Relaxed point defects in Ba3CaRu2O9 (P63/mmc)

Each is one defect in a periodic cell, named by the atoms that it adds and removes. Nearby atoms may have rearranged, and its site needn't be the most stable one. Unless it was free, the lattice is the bulk crystal's, which may come from another functional.

One interstitial H atom (Ba12Ca4HO36Ru8, net moment 1 μB), relaxed in r2SCAN with the lattice free:
61
Lattice="5.9133 0.0084 0.0176 2.9494 -5.1119 -0.0452 -0.0872 -0.3084 -29.3782" pbc="T T T"
H 6.799 -2.939 -28.888
O 6.119 -2.419 -28.429
O 4.468 -4.644 -27.955
O 7.288 -4.779 -27.913
Ba 3.028 -2.006 -27.738
Ru 5.852 -3.861 -26.958
O 7.191 -2.925 -25.768
O 4.503 -2.857 -25.676
Ba 2.903 -5.304 -25.637
O 5.777 -5.235 -25.503
Ru 5.854 -3.561 -24.339
O 5.939 -1.901 -23.437
O 7.259 -4.305 -23.301
Ba 2.909 -1.894 -23.348
O 4.517 -4.233 -23.181
Ca 2.898 -5.314 -22.045
O 4.256 -1.24 -20.781
Ba 5.854 -3.631 -20.668
O 1.501 -1.201 -20.708
O 2.842 -3.601 -20.589
Ru 2.895 -1.948 -19.687
O 2.94 -0.343 -18.438
Ba -0.028 -0.195 -18.355
O 4.242 -2.664 -18.321
O 1.58 -2.63 -18.272
Ru 2.939 -1.804 -17.007
Ba 5.885 -3.528 -16.121
O 4.344 -0.952 -16.078
O 1.59 -0.915 -16.037
O 2.934 -3.308 -15.874
Ca 2.923 -5.252 -14.74
O 5.887 -2.071 -13.517
O 7.23 -4.47 -13.351
O 4.47 -4.432 -13.328
Ba 2.921 -1.859 -13.337
Ru 5.87 -3.581 -12.4
Ba 2.913 -5.209 -11.091
O 7.222 -2.76 -11.106
O 4.555 -2.72 -11.092
O 5.856 -5.046 -10.964
Ru 5.883 -3.444 -9.721
Ba 2.927 -1.765 -8.798
O 5.92 -1.794 -8.805
O 7.249 -4.196 -8.661
O 4.501 -4.149 -8.65
Ca 5.885 -0.074 -7.375
Ba 5.876 -3.509 -6.086
O 1.567 -1.058 -6.145
O 4.323 -1.131 -6.138
O 2.878 -3.474 -5.993
Ru 2.92 -1.822 -5.086
O 2.971 -0.213 -3.843
O 4.218 -2.558 -3.682
O 1.574 -2.484 -3.701
Ba 5.862 -0.072 -3.747
Ru 2.909 -1.657 -2.366
Ba 5.83 -3.44 -1.731
O 1.529 -0.701 -1.521
O 4.322 -0.814 -1.443
O 2.822 -3.133 -1.211
Ca 2.96 -5.08 -0.059

One interstitial He atom (Ba18Ca6HeO54Ru12), relaxed in r2SCAN with the lattice free:
91
Lattice="8.8644 5.0973 -0.0473 -0.0177 10.2253 0.0474 -0.1164 0.0673 14.6745" pbc="T T T"
He 1.486 2.55 -0.001
O 4.623 5.954 1.23
O 5.992 8.341 1.255
O 0.086 8.352 1.278
O 7.568 11.069 1.254
O 3.129 3.263 1.377
O 1.457 5.958 1.441
O 7.382 5.964 1.394
Ba 2.975 8.502 1.395
O 1.67 10.993 1.422
Ba 5.92 13.603 1.394
O 4.429 11.064 1.483
Ba 8.768 8.557 1.636
Ru 0.034 6.809 2.347
Ru 5.933 6.77 2.3
Ru 3.001 11.887 2.402
O 1.619 2.47 3.61
O 4.555 7.567 3.558
O 7.519 12.7 3.558
Ba 2.965 5.097 3.665
O -0.031 5.288 3.742
O 5.889 5.278 3.692
O 1.304 7.593 3.74
O 7.217 7.587 3.695
Ba -0.001 10.216 3.712
Ba 5.857 10.238 3.698
O 2.951 10.382 3.806
O 4.279 12.682 3.807
Ru 2.885 1.738 5.036
Ru 5.827 6.851 4.997
Ru 8.775 11.957 4.997
Ba 5.849 3.437 5.912
O 4.39 6.089 5.945
O 5.75 8.479 5.94
O 7.327 11.209 5.94
O 8.716 13.582 5.945
O 1.438 0.981 5.977
O 2.817 3.369 5.978
Ba 2.879 8.548 5.959
Ba 8.806 8.535 5.951
O 7.136 6.096 6.12
O 1.219 6.105 6.167
O 4.165 11.214 6.222
Ca 2.907 5.143 7.335
Ca 5.851 10.241 7.335
Ca -0.07 10.243 7.382
O 7.536 9.267 8.448
O 4.584 4.161 8.503
O 1.618 9.281 8.551
O 0.038 1.79 8.692
O 1.416 4.178 8.692
Ba 5.87 6.82 8.712
O 2.985 6.9 8.726
O 4.375 9.274 8.729
Ba 2.896 11.948 8.72
O 5.951 12.003 8.73
O 7.312 14.394 8.725
Ba -0.041 6.838 8.759
Ru -0.03 3.422 9.634
Ru 2.927 8.525 9.673
Ru 5.875 13.632 9.673
O 5.83 4.98 10.93
O 7.423 7.8 10.864
O 8.75 10.101 10.863
Ba 2.839 5.169 11.005
Ba 8.755 5.16 10.958
O 1.533 7.793 10.978
O 2.869 10.098 10.975
Ba 5.845 10.245 10.972
O 4.485 12.896 10.976
O 1.237 2.691 11.059
O 4.183 7.783 11.112
O 7.146 12.915 11.112
Ru 5.787 3.488 12.323
Ru 8.702 8.596 12.268
Ru 2.804 8.577 12.37
Ba 2.933 11.926 13.036
O 4.338 4.294 13.229
O 8.594 6.996 13.247
O 7.275 9.42 13.188
O 1.169 4.395 13.293
Ba 5.783 6.881 13.274
O 1.382 9.428 13.276
Ba 8.728 11.982 13.275
O 7.097 4.304 13.392
O 2.753 7.034 13.439
O 4.135 9.414 13.416
O 5.71 12.142 13.416
Ca -0.08 0.103 14.672
Ca 2.819 5.125 14.672
Ca 5.793 10.275 14.672

One interstitial Na atom (Ba18Ca6NaO54Ru12, net moment 1 μB), relaxed in r2SCAN with the lattice free:
91
Lattice="-0.0188 -10.2233 -0.1191 8.8897 -5.0952 0.0639 0.1996 0.1658 14.7431" pbc="T T T"
O 5.582 -12.257 0.994
Ba 8.823 -11.965 0.984
O 2.771 -7.115 1.082
O 4.189 -9.467 1.204
O 8.682 -7.068 1.232
O 7.08 -4.352 1.213
O 1.215 -4.332 1.211
Ba 5.835 -6.869 1.29
Ba 2.874 -1.762 1.318
O 1.424 -9.48 1.39
O 7.365 -9.484 1.473
O 4.341 -4.447 1.492
Ru 2.88 -8.591 2.241
Ru 8.8 -8.585 2.341
Ru 5.774 -3.5 2.28
O 7.103 -12.787 3.212
O 4.284 -7.723 3.428
O 1.308 -2.613 3.463
Ba 5.819 -10.155 3.584
O 1.724 -7.742 3.653
Ba 8.845 -5.189 3.653
Ba 2.937 -5.083 3.655
O 3 -9.984 3.752
O 7.594 -7.752 3.786
O 0.065 -4.87 3.773
O 6.006 -4.869 3.812
O 4.592 -2.678 3.768
Na 8.734 -12.06 4.101
Ru 6.093 -13.462 4.909
Ru 3.12 -8.371 4.998
Ru 0.157 -3.274 5.024
O 7.736 -14.014 5.704
O 6.202 -11.763 5.752
Ba 3.08 -11.779 5.906
O 4.635 -9.065 5.89
O 3.209 -6.69 5.887
O 0.241 -1.582 5.879
Ba 6.061 -6.696 6.003
O 1.665 -3.969 5.952
O 1.911 -9.073 6.245
O 7.83 -9.07 6.331
O 4.98 -3.977 6.328
Ba 0.221 -6.535 6.635
Ca 0.116 -10.056 7.21
Ca 6.058 -10.096 7.323
Ca 3.171 -4.945 7.355
O 4.349 -11.035 8.463
O 7.338 -5.902 8.559
O 7.559 -11.048 8.735
O 5.984 -8.323 8.725
O 4.6 -5.953 8.738
O 1.527 -5.877 8.663
O 3.044 -3.205 8.746
O 1.6 -0.855 8.742
Ba 6.039 -13.48 8.825
O 8.975 -13.387 8.762
Ba 3.084 -8.384 8.795
Ba 0.124 -3.294 8.81
Ru 6.038 -6.702 9.681
Ru 3.055 -1.586 9.698
Ru 9.003 -11.816 9.852
O 4.425 -12.537 10.898
O 3.069 -10.256 10.894
Ba 0.154 -10.087 10.931
Ba 6.093 -10.083 11
O 1.544 -7.485 11.049
O 7.426 -7.429 10.999
O 6.065 -5.148 11.003
Ba 3.098 -4.992 11.005
O 9.007 -10.214 11.061
O 4.773 -7.464 11.11
O 1.793 -2.348 11.132
O 7.644 -12.607 11.181
Ru 3.143 -11.759 12.285
Ru 0.175 -6.686 12.299
Ru 6.13 -6.653 12.386
O 4.552 -10.891 13.184
Ba 3.131 -8.377 13.237
O 1.8 -10.955 13.341
Ba 9.059 -8.368 13.321
O 1.564 -5.827 13.282
O 7.553 -5.82 13.301
O 0.242 -8.22 13.422
O 4.787 -5.847 13.437
Ba 6.088 -3.271 13.359
O 7.727 -10.964 13.453
O 6.195 -8.208 13.456
O 3.226 -3.088 13.477
Ca 6.054 -10.106 14.679
Ca 3.102 -4.998 14.685
Ca 9.036 -4.995 14.786

One interstitial Fe atom (Ba18Ca6FeO54Ru12, net moment 4 μB), relaxed in r2SCAN with the lattice free:
91
Lattice="8.8978 5.1359 0.088 0.0001 10.2718 0.176 0 0.2451 14.7" pbc="T T T"
O 2.978 3.139 1.148
O 5.953 8.275 1.236
Ba 0.016 3.416 1.321
O 0.016 8.306 1.27
O 1.392 5.922 1.479
O 4.558 5.902 1.462
O 7.322 5.889 1.468
Ba 2.986 8.525 1.51
O 4.373 11.038 1.55
O 1.609 11.025 1.556
O 7.539 11.058 1.567
Ba 5.945 13.661 1.598
Ru 0.016 6.813 2.449
Ru 5.941 6.784 2.385
Ru 2.99 11.92 2.473
O 1.672 2.512 3.582
Ba 2.991 5.211 3.736
O 7.259 7.648 3.67
O 1.377 7.685 3.687
O 4.613 7.657 3.676
Ba 0.017 10.188 3.735
Ba 5.94 10.346 3.824
O 4.318 12.793 3.764
O 7.554 12.821 3.775
O 0.016 5.36 3.876
O 5.918 5.358 3.853
O 3.013 10.494 3.941
Ru 3.033 1.833 5.002
Ru 0.016 6.992 5.084
Ru 5.898 6.969 5.09
Ba 0.016 3.179 5.454
O 3.03 3.486 5.917
O 0.017 8.63 6.028
O 5.901 8.622 6.005
O 1.647 1.071 6.063
O 4.519 6.262 6.132
Ba 2.919 8.66 6.094
O 7.283 6.207 6.151
O 4.412 11.398 6.22
Ba 6.012 13.796 6.182
O 1.314 6.15 6.318
O 7.617 11.286 6.406
Ca 3.026 5.254 7.417
Fe 0.016 5.188 7.494
Ca 0.017 10.401 7.503
Ca 5.905 10.39 7.505
O 1.39 4.298 8.586
Ba 2.931 1.853 8.745
O 4.539 4.26 8.691
O 7.541 9.434 8.674
O 0.016 1.873 8.833
Ba 5.999 6.988 8.833
O 4.392 9.396 8.779
O 1.637 9.45 8.776
O 3.018 7.031 8.91
O 7.294 14.586 8.864
O 5.913 12.167 8.998
Ba 0.017 7.357 9.346
Ru 0.016 3.495 9.792
Ru 3.025 8.683 9.831
Ru 5.906 13.819 9.919
O 0.017 5.145 10.963
O 5.919 5.154 10.985
Ba 0.016 0.304 11.102
Ba 2.984 5.302 11.094
O 3.012 10.29 11.073
O 1.379 2.817 11.172
O 4.616 2.855 11.15
O 1.667 8.002 11.25
O 4.315 7.991 11.238
Ba 5.946 10.437 11.182
O 7.552 7.952 11.26
O 7.264 13.138 11.338
Ru 0.016 3.702 12.405
Ru 5.94 3.725 12.447
Ru 2.991 8.861 12.535
Ba 2.991 1.981 13.329
O 1.389 4.598 13.365
O 4.555 4.604 13.371
O 7.321 4.616 13.372
Ba 5.94 7.117 13.417
Ba 0.017 7.102 13.523
O 4.376 9.74 13.459
O 7.542 9.734 13.453
O 1.61 9.752 13.46
O 0.016 2.217 13.588
O 2.981 7.367 13.681
O 5.95 12.503 13.769
Ca 2.969 5.378 14.769
Ca 0.017 10.514 14.858
Ca 5.962 10.514 14.857

One interstitial B atom (BBa18Ca6O54Ru12, net moment 1 μB), relaxed in r2SCAN with the lattice free:
91
Lattice="-0.0181 -10.2667 0.1219 8.8918 -5.1176 0.1701 0.1759 -0.1689 14.64" pbc="T T T"
B 2.468 -9.99 0.532
O 3.749 -9.661 0.91
O 1.161 -4.302 1.222
O 7.215 -4.21 1.298
O 1.496 -9.418 1.353
O 2.901 -7.008 1.443
O 8.783 -6.952 1.53
O 4.453 -4.32 1.534
O 5.863 -12.072 1.619
Ba 8.806 -11.992 1.632
O 7.262 -9.26 1.641
Ba 5.904 -6.729 1.566
Ba 3.064 -2.135 1.745
Ru 8.792 -8.571 2.517
Ru 2.921 -8.519 2.523
Ru 5.922 -3.434 2.514
O 1.357 -2.785 3.639
O 2.949 -10.136 3.696
O 8.84 -10.133 3.828
O 4.388 -7.858 3.756
Ba 3.067 -5.266 3.831
Ba 8.923 -5.214 3.829
O 5.964 -5.046 3.761
O 7.37 -12.958 3.906
Ba 6.032 -10.383 3.937
O 1.75 -7.722 3.931
O 4.613 -2.672 3.937
O 7.635 -7.78 3.995
Ru 3.096 -8.652 5.134
Ru 0.106 -3.537 5.055
Ru 6.036 -13.77 5.217
O 1.519 -4.422 5.946
O 4.474 -9.575 6.033
Ba 0.062 -6.952 6.031
O 7.469 -4.38 6.018
Ba 6.033 -6.895 6.105
O 0.243 -1.984 6.116
Ba 3.079 -1.809 6.083
O 1.73 -9.444 6.173
O 4.71 -4.3 6.199
O 6.141 -12.233 6.327
O 7.656 -9.44 6.294
O 3.226 -7.136 6.256
Ca 0.079 -10.334 7.413
Ca 3.036 -5.189 7.423
Ca 5.979 -10.34 7.521
O 5.82 -8.39 8.632
O 1.378 -6.112 8.639
O 4.313 -11.314 8.714
O 7.317 -6.068 8.673
O 2.784 -3.33 8.723
O 8.801 -13.559 8.798
Ba 3.017 -8.615 8.769
Ba 8.932 -8.601 8.839
Ba 5.962 -13.725 8.853
O 1.57 -11.113 8.931
O 4.564 -5.939 8.878
O 7.525 -11.131 8.957
Ru 5.971 -6.862 9.724
Ru 2.964 -11.992 9.873
Ru 8.929 -12.011 9.865
O 1.403 -7.757 10.925
O 7.334 -7.764 10.931
O 4.317 -2.663 10.944
Ba 3.044 -5.086 11.039
Ba 6.067 -10.361 11.135
O 4.708 -7.639 11.1
O 0.14 -5.414 11.108
Ba 8.893 -15.442 11.167
O 3.214 -10.465 11.15
O 6.126 -5.417 11.162
O 7.645 -12.783 11.274
O 1.706 -2.366 11.276
Ru 0.17 -7.005 12.396
Ru 6.164 -7.02 12.419
Ru 3.28 -12.064 12.539
Ba 3.158 -8.482 12.925
O 4.868 -11.481 13.284
O 0.225 -8.658 13.324
O 7.679 -6.357 13.317
O 1.677 -6.258 13.277
Ba 0.22 -3.653 13.32
O 6.164 -8.661 13.367
Ba 6.066 -3.609 13.441
O 3.186 -3.451 13.471
O 4.89 -6.231 13.569
O 7.853 -11.332 13.765
O 2.273 -10.967 14.145
Ca 3.14 -5.323 14.72
Ca 6.058 -10.44 14.83
Ca 8.935 -5.323 14.754

One interstitial Mg atom (Ba18Ca6MgO54Ru12), relaxed in r2SCAN with the lattice free:
91
Lattice="-8.8866 -5.1315 0.0811 8.8866 -5.1315 0.0812 0 -0.226 14.7014" pbc="T T T"
O -7.241 -4.243 1.239
O -4.585 -4.243 1.239
O -1.544 -9.268 1.435
O 1.37 -4.183 1.356
O 4.578 -4.183 1.356
O -1.395 -4.137 1.353
Ba 0.078 -6.879 1.499
Ba 5.87 -6.879 1.499
O -0.01 -1.777 1.48
O -2.929 -6.908 1.561
O 2.974 -6.905 1.56
Ba 2.974 -2.063 1.965
Ru -0.026 -3.425 2.402
Ru -2.913 -8.557 2.483
Ru 2.974 -8.532 2.52
O -5.913 -5.039 3.646
O -0.015 -5.029 3.647
O 5.962 -5.029 3.647
Ba 0.009 -10.302 3.832
Ba 2.974 -5.332 3.849
Ba -2.949 -5.171 3.75
O -4.542 -2.698 3.822
O -1.316 -2.724 3.804
O 1.34 -2.742 3.818
O 4.607 -2.742 3.818
O -1.624 -7.856 3.886
O 1.603 -7.83 3.903
Ru -5.913 -3.567 5.055
Ru 0.006 -3.593 5.105
Ru 5.941 -3.593 5.105
O -7.287 -4.45 6.031
O -4.539 -4.45 6.031
O -1.379 -4.464 6.031
O 1.382 -4.481 6.034
O 4.565 -4.481 6.034
O 7.326 -4.464 6.031
Ba -2.946 -1.857 5.987
Ba 0.007 -6.988 6.068
Ba 2.974 -1.828 6.103
O 0.016 -2.094 6.243
O -2.955 -7.226 6.324
O 2.974 -7.2 6.306
Ca -8.864 -5.246 7.426
Ca -2.962 -5.246 7.426
Ca 2.974 -5.246 7.426
O -2.955 -3.266 8.529
O 2.974 -3.292 8.547
O 0.016 -8.398 8.61
Ba 2.974 -8.664 8.75
O -7.287 -6.042 8.822
O -4.539 -6.042 8.822
O -1.379 -6.028 8.822
O 1.382 -6.011 8.819
O 4.565 -6.011 8.819
O 7.326 -6.028 8.822
Ba 0.007 -3.503 8.784
Ba -2.946 -8.635 8.866
Ru 0.006 -6.899 9.748
Ru 5.941 -6.899 9.748
Ru -5.913 -6.925 9.798
O 1.603 -2.662 10.95
O -4.542 -7.794 11.031
O -1.316 -7.768 11.048
O 1.34 -7.75 11.035
O 4.607 -7.75 11.035
Ba 2.974 -5.16 11.004
O -1.624 -2.636 10.967
Ba 0.009 -0.19 11.021
Ba -2.949 -5.321 11.102
O -5.913 -5.453 11.207
O -0.015 -5.463 11.206
O 5.962 -5.463 11.206
Ru 2.974 -1.96 12.333
Ru -2.913 -1.935 12.37
Ru -0.026 -7.067 12.451
Ba 2.974 -8.429 12.888
O -2.929 -3.584 13.292
O 2.974 -3.586 13.293
O -0.01 -8.715 13.373
Ba 0.078 -3.613 13.354
Ba 5.87 -3.613 13.354
O -1.544 -1.224 13.418
O -1.395 -6.355 13.5
O 1.37 -6.309 13.497
O 4.578 -6.309 13.497
O -7.241 -6.249 13.613
O -4.585 -6.249 13.613
Mg -5.913 -5.359 14.777
Ca -2.908 -5.359 14.777
Ca 2.974 -5.359 14.777
Ca 8.855 -5.359 14.777
